Relaxed structures from a DFT study of the coincidence interface of Cu(111) with O-terminated α-Al2O3(0001)

They can include metastable forms and reference structures, such as a clean host or a free molecule. Learned potentials proposed many of the starting structures, and made any amorphous part.

A slab (Al32Cu47O60), relaxed in r2SCAN with the first 20 atoms held:
139
Lattice="8.8491 2.1896 0 -6.3208 6.5688 0 0 0 29.1323" pbc="T T F"
Al 1.897 1.823 21.81
Al 6.321 2.918 21.81
Al -1.264 5.108 21.81
Al 3.161 6.203 21.81
Al -0.631 2.553 22.293
Al 3.793 3.648 22.293
Al -3.792 5.838 22.293
Al 0.633 6.932 22.293
O 2.865 0.817 23.134
O 0.541 1.488 23.134
O 7.29 1.912 23.134
O 4.966 2.583 23.134
O 2.284 3.165 23.134
O -0.295 4.102 23.134
O 6.709 4.26 23.134
O -2.619 4.772 23.134
O 4.129 5.196 23.134
O 1.806 5.867 23.134
O -0.876 6.449 23.134
O 3.548 7.544 23.134
Cu -2.066 2.545 6.916
Cu 0.487 2.543 6.933
Cu 5.53 2.532 6.931
Cu 8.053 2.534 6.892
Cu 4.251 4.728 6.942
Cu -4.57 6.926 6.933
Cu 2.99 6.908 6.933
Cu 3.011 2.545 6.969
Cu -3.327 4.728 6.951
Cu -0.786 4.725 6.966
Cu 1.738 4.734 6.99
Cu -2.041 6.911 6.961
Cu 0.477 6.9 6.983
Cu -0.809 1.804 8.919
Cu 5.509 3.999 8.944
Cu -5.851 6.192 8.92
Cu 1.759 1.813 8.991
Cu 4.276 1.786 8.997
Cu 6.799 1.808 8.971
Cu -2.058 4.007 8.99
Cu 0.486 3.984 9.002
Cu 2.992 4.013 9.04
Cu -3.302 6.182 8.992
Cu -0.788 6.164 9.036
Cu 4.239 6.182 8.983
Cu 1.749 6.192 9.064
Cu 0.449 1.102 10.931
Cu -0.748 3.223 10.98
Cu 4.223 3.195 10.999
Cu 6.708 3.295 10.987
Cu -4.603 5.484 10.951
Cu 5.526 5.471 10.985
Cu 2.996 1.052 11.094
Cu 1.75 3.237 11.104
Cu 0.493 5.411 11.084
Cu -0.77 7.628 11.051
Cu 1.776 7.727 11.057
Cu -2.055 5.447 11.171
Cu 3.011 5.447 11.233
Cu -0.894 0.936 13.011
Cu -1.841 3.691 13.009
Cu 5.149 4.1 12.976
Cu 4.634 6.539 13.015
Cu -4.886 6.89 12.984
Cu 0.608 6.918 12.967
Cu 1.323 4.344 13.321
Cu -1.926 7.626 13.264
O 0.443 1.54 14.237
O -1.996 2.074 14.214
O 4.83 2.686 14.207
O 2.433 3.243 14.24
O -0.346 3.952 14.191
O -3.476 7.238 14.228
O -2.735 4.844 14.266
O 4.138 5.094 14.262
O -5.168 5.433 14.263
O 1.633 5.946 14.285
O -0.753 6.575 14.32
O 0.996 8.313 14.27
Al 1.901 1.857 15.234
Al 6.302 2.881 15.265
Al -1.26 5.123 15.253
Al 3.135 6.22 15.255
Al -0.625 2.535 15.494
Al 3.77 3.673 15.481
Al -3.783 5.829 15.528
Al 0.628 6.941 15.599
O 1.517 0.463 16.467
O 5.923 1.557 16.502
O 3.283 2.179 16.453
O 0.899 2.852 16.456
O 7.695 3.259 16.465
O -1.647 3.73 16.455
O 5.323 3.937 16.453
O 2.761 4.846 16.466
O 0.109 5.448 16.489
O -2.253 6.133 16.477
O 4.531 6.556 16.485
O 2.172 7.228 16.496
Al 0.007 0.01 17.385
Al 4.411 1.099 17.395
Al 1.266 4.374 17.39
Al 5.689 5.469 17.366
Al 1.896 1.823 17.825
Al 6.318 2.921 17.845
Al -1.265 5.104 17.841
Al 3.166 6.206 17.845
O 0.386 1.359 18.679
O -2.178 2.275 18.679
O 4.807 2.452 18.689
O 2.246 3.365 18.677
O -0.102 4.032 18.687
O -2.777 4.638 18.68
O 4.323 5.125 18.682
O -5.338 5.561 18.69
O 1.651 5.734 18.688
O -0.917 6.651 18.689
O -3.266 7.322 18.684
O 1.162 8.416 18.688
Al -0.632 2.553 19.612
Al 3.79 3.649 19.613
Al -3.791 5.839 19.612
Al 0.632 6.934 19.614
Al 4.425 1.095 20.034
Al 1.263 4.379 20.032
Al 5.688 5.473 20.025
Al -6.32 6.567 20.031
O -1.021 1.198 20.891
O 3.402 2.293 20.893
O 0.738 2.893 20.892
O -1.612 3.569 20.891
O 5.162 3.989 20.892
O -4.182 4.482 20.891
O 2.813 4.663 20.892
O 0.242 5.577 20.894
O -2.424 6.178 20.893
O -4.771 6.854 20.893
O 2.001 7.273 20.894
O -0.347 7.948 20.895

A slab (Al32Cu50O60), relaxed in r2SCAN with the first 20 atoms held:
142
Lattice="8.8491 2.1896 0 -6.3208 6.5688 0 0 0 29.1323" pbc="T T F"
Al 1.9 1.816 21.81
Al 6.324 2.911 21.81
Al -1.261 5.1 21.81
Al 3.164 6.195 21.81
Al -0.629 2.546 22.293
Al 3.796 3.641 22.293
Al -3.789 5.83 22.293
Al 0.636 6.925 22.293
O 2.868 0.81 23.134
O 0.544 1.481 23.134
O 7.292 1.905 23.134
O 4.969 2.575 23.134
O 2.287 3.158 23.134
O -0.292 4.094 23.134
O 6.712 4.252 23.134
O -2.616 4.765 23.134
O 4.132 5.189 23.134
O 1.808 5.86 23.134
O -0.873 6.442 23.134
O 3.551 7.537 23.134
Cu 0.63 5.452 6.62
Cu -0.637 7.667 6.62
Cu 1.914 7.656 6.62
Cu 0.649 1.09 6.715
Cu 3.154 1.096 6.715
Cu -0.62 3.26 6.707
Cu 1.896 3.262 6.715
Cu 4.41 3.276 6.707
Cu 6.959 3.271 6.662
Cu -4.412 5.481 6.707
Cu -1.89 5.47 6.662
Cu 3.158 5.465 6.662
Cu 5.692 5.465 6.671
Cu 0.636 6.925 8.615
Cu -1.906 2.515 8.72
Cu 8.242 2.511 8.686
Cu 5.682 2.558 8.71
Cu -3.124 4.74 8.72
Cu -0.633 4.72 8.71
Cu 1.859 4.734 8.686
Cu 4.408 4.762 8.72
Cu 3.179 6.928 8.71
Cu -1.873 6.961 8.686
Cu 0.641 2.534 8.81
Cu 3.151 2.547 8.81
Cu -4.414 6.936 8.81
Cu -0.656 1.66 10.744
Cu 6.959 1.772 10.676
Cu 3.042 4.107 10.744
Cu -3.008 6.25 10.744
Cu -0.592 6.22 10.676
Cu 1.86 6.214 10.676
Cu -1.876 3.891 10.789
Cu 5.584 4.049 10.789
Cu 4.519 6.267 10.789
Cu 4.442 1.892 10.871
Cu 0.562 3.979 10.871
Cu -5.626 6.145 10.871
Cu 1.9 1.816 10.999
Cu 6.457 2.95 12.684
Cu -1.361 5.196 12.684
Cu 3.131 6.061 12.684
Cu 0.636 6.925 12.725
Cu -0.514 2.702 12.808
Cu 3.874 3.463 12.808
Cu -3.982 5.851 12.808
Cu 5.692 5.465 13.109
Cu -0.015 0.033 13.215
Cu 1.313 4.365 13.215
Cu -1.92 7.618 13.215
O 0.393 1.604 14.209
O -2.023 2.123 14.215
O 2.469 3.227 14.209
O -2.726 4.835 14.215
O 4.126 5.059 14.215
O 1.709 5.963 14.232
O -0.734 6.476 14.232
O -3.484 7.186 14.209
O 0.932 8.336 14.232
O 4.848 2.632 14.276
O -0.281 3.961 14.276
O -5.188 5.424 14.276
Al 1.9 1.816 15.162
Al 6.319 2.922 15.285
Al -1.268 5.09 15.285
Al 3.176 6.194 15.285
Al -0.621 2.539 15.524
Al 3.786 3.638 15.524
Al -3.786 5.84 15.524
Al 0.636 6.925 15.515
O 1.498 0.458 16.444
O 3.276 2.148 16.444
O 0.924 2.842 16.444
O 5.937 1.539 16.472
O 7.699 3.26 16.471
O -1.649 3.724 16.474
O 5.326 3.935 16.474
O 2.779 4.83 16.471
O 0.121 5.451 16.472
O -2.251 6.116 16.471
O 4.55 6.547 16.474
O 2.169 7.216 16.472
Al 1.268 4.366 17.381
Al 5.692 5.465 17.392
Al -6.314 6.563 17.381
Al -1.897 7.657 17.381
Al 1.9 1.816 17.801
Al 6.324 2.909 17.853
Al -1.259 5.101 17.853
Al 3.162 6.196 17.853
O 0.391 1.35 18.671
O -2.176 2.265 18.686
O 4.809 2.442 18.68
O 2.251 3.356 18.671
O -0.097 4.022 18.68
O -2.772 4.631 18.686
O 4.326 5.121 18.686
O -5.334 5.552 18.68
O 1.65 5.725 18.683
O -0.911 6.647 18.683
O -3.263 7.311 18.671
O 1.168 8.404 18.683
Al -0.625 2.543 19.612
Al 3.792 3.639 19.612
Al -3.788 5.835 19.612
Al 0.636 6.925 19.616
Al 1.268 4.369 20.03
Al 5.692 5.465 20.037
Al -1.894 7.656 20.03
Al 2.534 8.751 20.03
O -1.019 1.19 20.888
O 3.404 2.285 20.888
O 0.742 2.884 20.888
O -1.606 3.562 20.89
O 5.164 3.979 20.89
O -4.18 4.476 20.89
O 2.817 4.656 20.888
O 0.245 5.569 20.889
O -2.42 6.171 20.888
O -4.767 6.848 20.888
O 2.006 7.265 20.889
O -0.344 7.942 20.889

A slab (Al32Cu51O60), relaxed in r2SCAN with the first 20 atoms held:
143
Lattice="8.8491 2.1896 0 -6.3208 6.5688 0 0 0 29.1323" pbc="T T F"
Al 1.896 1.819 21.81
Al 6.321 2.914 21.81
Al -1.264 5.103 21.81
Al 3.16 6.198 21.81
Al -0.632 2.549 22.293
Al 3.792 3.644 22.293
Al -3.793 5.833 22.293
Al 0.632 6.928 22.293
O 2.864 0.813 23.134
O 0.541 1.484 23.134
O 7.289 1.908 23.134
O 4.965 2.578 23.134
O 2.283 3.161 23.134
O -0.296 4.097 23.134
O 6.708 4.255 23.134
O -2.62 4.768 23.134
O 4.129 5.192 23.134
O 1.805 5.863 23.134
O -0.877 6.445 23.134
O 3.548 7.54 23.134
Cu -0.629 1.827 6.646
Cu 1.896 1.819 6.6
Cu 4.439 1.828 6.637
Cu 0.617 4.017 6.637
Cu 3.166 4.002 6.646
Cu -5.689 6.181 6.637
Cu -3.169 6.197 6.646
Cu 6.967 1.821 6.666
Cu -1.907 4.022 6.673
Cu 5.706 4.011 6.673
Cu -0.641 6.209 6.666
Cu 1.891 6.185 6.666
Cu 4.418 6.182 6.673
Cu 0.648 1.06 8.645
Cu 3.177 1.117 8.645
Cu 1.863 3.279 8.645
Cu -0.656 3.292 8.703
Cu 4.448 3.293 8.703
Cu 6.989 3.275 8.727
Cu -4.424 5.441 8.703
Cu 3.139 5.439 8.727
Cu -1.911 5.502 8.727
Cu 0.594 5.475 8.712
Cu 5.689 5.468 8.736
Cu 1.909 7.621 8.712
Cu -0.607 7.688 8.712
Cu 0.575 2.437 10.677
Cu 3.093 2.654 10.677
Cu -4.299 6.934 10.677
Cu 8.322 2.436 10.758
Cu -1.908 2.496 10.789
Cu 5.711 2.609 10.809
Cu -0.696 4.728 10.809
Cu 1.746 4.704 10.758
Cu -3.109 4.755 10.789
Cu 4.385 4.775 10.789
Cu 0.632 6.928 10.818
Cu 3.202 6.878 10.809
Cu -1.851 7.075 10.758
Cu -1.052 1.217 12.844
Cu 2.848 4.673 12.844
Cu -2.429 6.136 12.844
Cu 1.289 0.335 12.9
Cu 3.485 2.035 12.9
Cu 0.915 3.087 12.9
Cu -1.743 3.698 12.868
Cu 5.343 4.031 12.868
Cu 0.351 5.46 12.871
Cu 4.617 6.486 12.868
Cu 2.044 7.419 12.871
Cu -0.499 7.905 12.871
O 0.419 1.588 14.217
O 4.859 2.641 14.247
O 2.434 3.214 14.217
O -0.298 3.974 14.247
O -5.194 5.41 14.247
O 1.698 5.935 14.228
O -0.761 6.502 14.228
O -3.486 7.224 14.217
O 0.959 8.348 14.228
O -2.034 2.156 14.262
O -2.751 4.816 14.262
O 4.153 5.054 14.262
Al 1.896 1.819 15.262
Al 6.329 2.911 15.273
Al -1.265 5.112 15.273
Al 3.154 6.193 15.273
Al -0.633 2.56 15.507
Al 3.802 3.639 15.507
Al -3.801 5.827 15.507
Al 0.632 6.928 15.498
O 1.504 0.45 16.457
O 5.937 1.541 16.466
O 3.278 2.164 16.457
O 0.907 2.843 16.457
O 7.707 3.267 16.463
O -1.65 3.737 16.472
O 5.331 3.931 16.472
O 2.773 4.821 16.463
O 0.116 5.458 16.466
O -2.263 6.127 16.463
O 4.537 6.547 16.472
O 2.163 7.217 16.466
Al 1.264 4.375 17.378
Al 5.689 5.468 17.382
Al -1.895 7.657 17.378
Al 2.527 8.752 17.378
Al 1.896 1.819 17.84
Al 6.321 2.914 17.845
Al -1.265 5.103 17.845
Al 3.161 6.198 17.845
O 0.384 1.351 18.677
O -2.178 2.269 18.681
O 4.807 2.444 18.679
O 2.247 3.363 18.677
O -0.1 4.028 18.679
O -2.777 4.634 18.681
O 4.323 5.122 18.681
O -5.339 5.554 18.679
O 1.648 5.728 18.68
O -0.915 6.648 18.68
O -3.263 7.312 18.677
O 1.163 8.408 18.68
Al -0.631 2.549 19.612
Al 3.792 3.643 19.612
Al -3.793 5.834 19.612
Al 0.632 6.928 19.612
Al 1.264 4.373 20.03
Al 5.689 5.468 20.032
Al -1.896 7.658 20.03
Al 2.528 8.753 20.03
O -1.023 1.193 20.888
O 3.401 2.288 20.888
O 0.738 2.888 20.888
O -1.61 3.566 20.889
O 5.162 3.982 20.889
O -4.184 4.478 20.889
O 2.814 4.66 20.888
O 0.241 5.572 20.888
O -2.423 6.173 20.888
O -4.771 6.85 20.888
O 2.002 7.267 20.888
O -0.346 7.945 20.888

A slab (Al32Cu50O60), relaxed in r2SCAN with the first 20 atoms held:
142
Lattice="8.8491 2.1896 0 -6.3208 6.5688 0 0 0 29.1323" pbc="T T F"
Al -0.631 2.551 21.81
Al 3.794 3.646 21.81
Al -3.791 5.835 21.81
Al 0.634 6.93 21.81
Al 1.898 1.821 22.293
Al 6.322 2.916 22.293
Al -1.263 5.105 22.293
Al 3.162 6.2 22.293
O -1.018 1.209 23.134
O 3.407 2.304 23.134
O 0.725 2.886 23.134
O -1.599 3.557 23.134
O 5.149 3.981 23.134
O -4.178 4.494 23.134
O 2.826 4.652 23.134
O 0.246 5.589 23.134
O -2.435 6.171 23.134
O -4.759 6.842 23.134
O 1.989 7.266 23.134
O -0.335 7.936 23.134
Cu 5.719 2.113 6.64
Cu 8.242 2.127 6.645
Cu 4.46 4.298 6.647
Cu -4.397 6.505 6.648
Cu -1.857 6.487 6.636
Cu 0.664 6.483 6.645
Cu 3.193 6.496 6.648
Cu -1.859 2.115 6.672
Cu 0.668 2.123 6.695
Cu 3.192 2.11 6.66
Cu -3.114 4.3 6.655
Cu -0.593 4.289 6.7
Cu 1.926 4.294 6.682
Cu -0.566 1.407 8.728
Cu 1.935 1.407 8.738
Cu 4.458 1.369 8.69
Cu -1.865 3.541 8.747
Cu 3.209 3.56 8.702
Cu 5.734 3.566 8.694
Cu -3.145 5.786 8.662
Cu -0.605 5.755 8.705
Cu 1.922 5.763 8.699
Cu 4.473 5.753 8.672
Cu 0.654 7.934 8.672
Cu 3.174 7.979 8.674
Cu 0.66 3.591 8.789
Cu 4.555 2.78 10.749
Cu 7.096 2.8 10.667
Cu -4.437 5.01 10.661
Cu -1.989 5.03 10.672
Cu 3.187 5.038 10.688
Cu 1.963 7.253 10.734
Cu 0.713 0.7 10.835
Cu 1.96 2.951 10.81
Cu -0.65 7.194 10.768
Cu -3.143 7.288 10.809
Cu 5.714 4.949 10.861
Cu 0.63 5.09 10.851
Cu -0.602 2.888 10.958
Cu 3.723 3.783 12.687
Cu -3.477 5.781 12.665
Cu 3.243 6.373 12.717
Cu 0.667 6.871 12.709
Cu 1.859 1.716 12.82
Cu 6.249 3.077 12.792
Cu -1.021 4.866 12.767
Cu 4.473 1.128 13.127
Cu 8.798 2.207 13.161
Cu 1.314 4.315 13.174
Cu -3.139 3.309 13.265
O 1.551 0.408 14.237
O 6.006 1.494 14.215
O 3.288 2.245 14.219
O 0.878 2.772 14.214
O 7.65 3.327 14.192
O -1.575 3.735 14.241
O 2.87 4.796 14.229
O -2.312 6.109 14.226
O 4.533 6.657 14.241
O 2.095 7.174 14.23
O 5.265 3.905 14.278
O 0.142 5.505 14.252
Al -0.624 2.537 15.168
Al 3.789 3.633 15.287
Al -3.787 5.858 15.274
Al 0.628 6.925 15.283
Al 1.891 1.829 15.52
Al 6.331 2.911 15.522
Al -1.267 5.098 15.518
Al 3.165 6.2 15.512
O 0.347 1.52 16.44
O -2.007 2.212 16.443
O -0.23 3.909 16.444
O 4.79 2.619 16.474
O 2.417 3.295 16.476
O -2.804 4.821 16.468
O 4.181 5.016 16.472
O -5.173 5.489 16.466
O 1.63 5.906 16.468
O -0.75 6.576 16.469
O -3.406 7.214 16.472
O 1.02 8.293 16.47
Al -3.154 3.279 17.377
Al 1.261 4.372 17.381
Al -6.319 6.568 17.38
Al -1.895 7.658 17.389
Al -0.631 2.551 17.802
Al -3.793 5.833 17.847
Al 3.794 3.647 17.854
Al 0.636 6.929 17.852
O 1.367 0.343 18.679
O 5.793 1.435 18.683
O 3.445 2.101 18.686
O 0.878 3.016 18.671
O 7.868 3.2 18.669
O -1.79 3.625 18.669
O 5.31 4.114 18.679
O 2.629 4.721 18.684
O 0.282 5.383 18.678
O -2.28 6.304 18.682
O 4.708 6.478 18.681
O 2.148 7.4 18.682
Al 1.894 1.823 19.611
Al 6.327 2.917 19.611
Al -1.264 5.101 19.611
Al 3.162 6.2 19.615
Al 1.264 4.374 20.03
Al 5.692 5.469 20.028
Al -6.319 6.567 20.029
Al -1.895 7.66 20.036
O 2.875 0.805 20.89
O 0.528 1.482 20.888
O 7.302 1.9 20.888
O 4.954 2.578 20.89
O 2.288 3.177 20.889
O -0.285 4.088 20.888
O 6.715 4.272 20.888
O -2.632 4.765 20.887
O 4.141 5.183 20.889
O 1.792 5.86 20.889
O -0.871 6.459 20.889
O 3.553 7.556 20.889

A slab (Al32Cu50O60), relaxed in r2SCAN with the first 20 atoms held:
142
Lattice="8.8491 2.1896 0 -6.3208 6.5688 0 0 0 29.1323" pbc="T T F"
Al -0.627 2.549 21.81
Al 3.798 3.644 21.81
Al -3.787 5.834 21.81
Al 0.637 6.929 21.81
Al 1.902 1.82 22.293
Al 6.326 2.914 22.293
Al -1.259 5.104 22.293
Al 3.166 6.199 22.293
O -1.014 1.208 23.134
O 3.41 2.303 23.134
O 0.729 2.885 23.134
O -1.595 3.556 23.134
O 5.153 3.98 23.134
O -4.174 4.492 23.134
O 2.83 4.65 23.134
O 0.25 5.587 23.134
O -2.432 6.169 23.134
O -4.755 6.84 23.134
O 1.993 7.264 23.134
O -0.331 7.935 23.134
Cu -1.891 2.547 6.697
Cu 0.642 2.549 6.719
Cu 3.163 2.546 6.719
Cu 5.689 2.547 6.706
Cu 8.222 2.55 6.699
Cu -3.153 4.74 6.697
Cu -0.622 4.735 6.706
Cu 1.902 4.739 6.699
Cu 4.428 4.741 6.697
Cu -4.421 6.933 6.719
Cu -1.891 6.928 6.699
Cu 0.637 6.929 6.694
Cu 3.167 6.934 6.706
Cu -0.622 1.822 8.746
Cu 6.955 1.815 8.741
Cu -1.891 4.004 8.741
Cu 3.165 4.003 8.746
Cu 5.69 4.012 8.741
Cu -3.16 6.202 8.746
Cu -0.622 6.199 8.741
Cu 1.899 6.203 8.741
Cu 4.434 6.201 8.741
Cu 1.902 1.82 8.788
Cu 4.424 1.807 8.757
Cu 0.651 4.01 8.757
Cu -5.691 6.21 8.757
Cu -3.155 3.279 10.829
Cu -0.608 3.289 10.804
Cu 4.429 3.258 10.804
Cu 7.001 3.285 10.766
Cu 0.655 5.448 10.81
Cu 3.149 5.429 10.766
Cu -4.437 5.48 10.804
Cu -1.917 5.503 10.766
Cu -0.654 7.654 10.81
Cu 1.911 7.684 10.81
Cu 0.638 1.103 10.856
Cu 3.154 1.084 10.856
Cu 1.913 3.272 10.856
Cu 5.811 2.641 12.743
Cu -0.764 4.795 12.743
Cu 3.186 6.782 12.743
Cu 0.637 6.929 12.73
Cu -1.846 2.486 12.816
Cu 4.353 4.732 12.816
Cu -3.123 4.81 12.816
Cu 1.902 1.82 12.854
Cu -0.072 0.206 13.134
Cu 1.491 4.335 13.134
Cu -2.036 7.486 13.134
O 1.508 0.449 14.24
O 3.285 2.164 14.24
O 0.911 2.845 14.24
O 7.665 3.416 14.226
O -1.574 3.732 14.231
O 5.296 3.873 14.231
O 2.931 4.789 14.226
O -2.362 6.013 14.226
O 4.511 6.612 14.231
O 0.169 5.514 14.262
O 2.096 7.231 14.262
O -0.354 8.041 14.262
Al -0.583 2.589 15.24
Al 3.81 3.586 15.24
Al -3.843 5.852 15.24
Al 0.637 6.929 15.295
Al 1.902 1.82 15.53
Al 6.343 2.927 15.517
Al -1.279 5.112 15.517
Al 3.169 6.178 15.517
O 0.361 1.539 16.468
O -1.995 2.217 16.459
O 4.8 2.612 16.466
O 2.429 3.294 16.468
O -0.234 3.934 16.466
O -2.815 4.815 16.459
O 4.194 4.995 16.459
O -5.182 5.482 16.466
O 1.635 5.906 16.473
O -0.747 6.576 16.473
O -3.405 7.194 16.468
O 1.024 8.304 16.473
Al 0.005 0.001 17.385
Al -3.155 3.279 17.372
Al 1.274 4.371 17.385
Al -1.896 7.656 17.385
Al -0.632 2.552 17.833
Al 3.803 3.647 17.833
Al -3.787 5.828 17.833
Al 0.637 6.929 17.858
O 1.372 0.339 18.679
O 5.795 1.434 18.685
O 3.448 2.102 18.679
O 0.884 3.018 18.679
O 7.873 3.197 18.681
O -1.79 3.628 18.678
O 5.313 4.112 18.678
O 2.638 4.718 18.681
O 0.289 5.384 18.685
O -2.277 6.302 18.681
O 4.709 6.477 18.678
O 2.15 7.399 18.685
Al 1.902 1.82 19.609
Al 6.326 2.916 19.613
Al -1.261 5.103 19.613
Al 3.167 6.198 19.613
Al -3.155 3.279 20.025
Al 1.27 4.373 20.032
Al -6.315 6.564 20.032
Al -1.892 7.659 20.032
O 2.88 0.803 20.89
O 0.533 1.481 20.89
O 7.305 1.899 20.891
O 4.957 2.575 20.891
O 2.292 3.175 20.89
O -0.28 4.088 20.891
O 6.717 4.271 20.89
O -2.629 4.764 20.89
O 4.145 5.182 20.89
O 1.797 5.859 20.891
O -0.869 6.46 20.891
O 3.557 7.554 20.891

A slab (Al32Cu52O60), relaxed in r2SCAN with the first 20 atoms held:
144
Lattice="8.8491 2.1896 0 -6.3208 6.5688 0 0 0 29.1323" pbc="T T F"
Al -0.629 2.549 21.81
Al 3.796 3.644 21.81
Al -3.789 5.834 21.81
Al 0.635 6.929 21.81
Al 1.9 1.82 22.293
Al 6.324 2.914 22.293
Al -1.261 5.104 22.293
Al 3.164 6.199 22.293
O -1.016 1.208 23.134
O 3.409 2.303 23.134
O 0.727 2.885 23.134
O -1.597 3.556 23.134
O 5.151 3.98 23.134
O -4.176 4.492 23.134
O 2.828 4.65 23.134
O 0.248 5.587 23.134
O -2.434 6.169 23.134
O -4.757 6.84 23.134
O 1.991 7.264 23.134
O -0.333 7.935 23.134
Cu 8.223 2.544 6.534
Cu -1.891 2.562 6.54
Cu 0.63 2.557 6.504
Cu 3.174 2.55 6.504
Cu 5.71 2.554 6.547
Cu -3.169 4.735 6.54
Cu 1.894 4.74 6.534
Cu 4.438 4.731 6.54
Cu -0.641 4.752 6.547
Cu -4.425 6.92 6.504
Cu -1.89 6.933 6.534
Cu 3.158 6.911 6.547
Cu 0.635 6.929 6.581
Cu 1.9 1.82 8.511
Cu -0.624 1.825 8.565
Cu 4.451 1.833 8.557
Cu 6.976 1.824 8.628
Cu -1.92 4.031 8.601
Cu 0.612 4.022 8.557
Cu 3.166 4.002 8.565
Cu 5.724 4.022 8.601
Cu -5.685 6.172 8.557
Cu -3.164 6.2 8.565
Cu -0.642 6.214 8.628
Cu 1.893 6.18 8.628
Cu 4.423 6.165 8.601
Cu 0.651 1.038 10.552
Cu 3.201 1.129 10.552
Cu -0.678 3.296 10.615
Cu 1.847 3.291 10.552
Cu 4.467 3.313 10.615
Cu -4.411 5.418 10.615
Cu 7.023 3.285 10.693
Cu 3.135 5.408 10.693
Cu -1.931 5.524 10.693
Cu 0.619 5.451 10.694
Cu 5.692 5.469 10.745
Cu -0.636 7.682 10.694
Cu 1.923 7.653 10.694
Cu 0.566 2.398 12.486
Cu 3.067 2.685 12.486
Cu -4.255 6.944 12.486
Cu 0.635 6.929 12.632
Cu 5.731 2.649 12.663
Cu -0.735 4.723 12.663
Cu 3.23 6.845 12.663
Cu -1.915 2.473 12.809
Cu -3.08 4.758 12.809
Cu 4.373 4.796 12.809
Cu 8.622 2.349 13.167
Cu 1.525 4.491 13.167
Cu -1.92 7.377 13.167
O 5.988 1.482 14.211
O -1.588 3.732 14.224
O 5.299 3.884 14.224
O 0.148 5.529 14.211
O 4.516 6.602 14.224
O 2.091 7.206 14.211
O 1.489 0.414 14.276
O 3.323 2.167 14.276
O 0.888 2.878 14.276
O 7.645 3.431 14.267
O 2.951 4.796 14.267
O -2.369 5.99 14.267
Al -0.598 2.603 15.268
Al 3.827 3.591 15.268
Al -3.851 5.833 15.268
Al 0.635 6.929 15.261
Al 1.9 1.82 15.461
Al 6.339 2.932 15.517
Al -1.283 5.108 15.517
Al 3.172 6.177 15.517
O 0.365 1.544 16.465
O -2 2.219 16.474
O 4.813 2.615 16.478
O 2.428 3.286 16.465
O -0.246 3.945 16.478
O -2.817 4.811 16.474
O 4.195 4.997 16.474
O -5.189 5.467 16.478
O 1.627 5.902 16.45
O -0.749 6.583 16.45
O -3.415 7.197 16.465
O 1.029 8.3 16.45
Al 0.004 0.006 17.377
Al 1.277 4.368 17.377
Al 5.692 5.469 17.387
Al -1.903 7.653 17.377
Al -0.631 2.553 17.841
Al 3.8 3.644 17.841
Al -3.791 5.83 17.841
Al 0.635 6.929 17.841
O 1.368 0.339 18.681
O 3.447 2.099 18.681
O 0.883 3.02 18.681
O 7.869 3.195 18.679
O -1.791 3.625 18.689
O 5.309 4.113 18.689
O 2.635 4.72 18.679
O 0.288 5.386 18.679
O -2.277 6.302 18.679
O 4.709 6.479 18.689
O 2.145 7.399 18.679
O -0.526 8.001 18.679
Al 1.9 1.82 19.61
Al 6.324 2.913 19.612
Al -1.259 5.104 19.612
Al 3.163 6.2 19.612
Al 1.268 4.374 20.028
Al 5.692 5.469 20.033
Al -1.893 7.658 20.028
Al 2.532 8.753 20.028
O 2.878 0.803 20.89
O 0.53 1.48 20.89
O 7.303 1.898 20.89
O 4.955 2.573 20.892
O 2.29 3.175 20.89
O -0.281 4.089 20.892
O 6.715 4.269 20.894
O -2.629 4.765 20.894
O 4.142 5.183 20.894
O 1.794 5.859 20.89
O -0.87 6.46 20.89
O 3.553 7.555 20.892
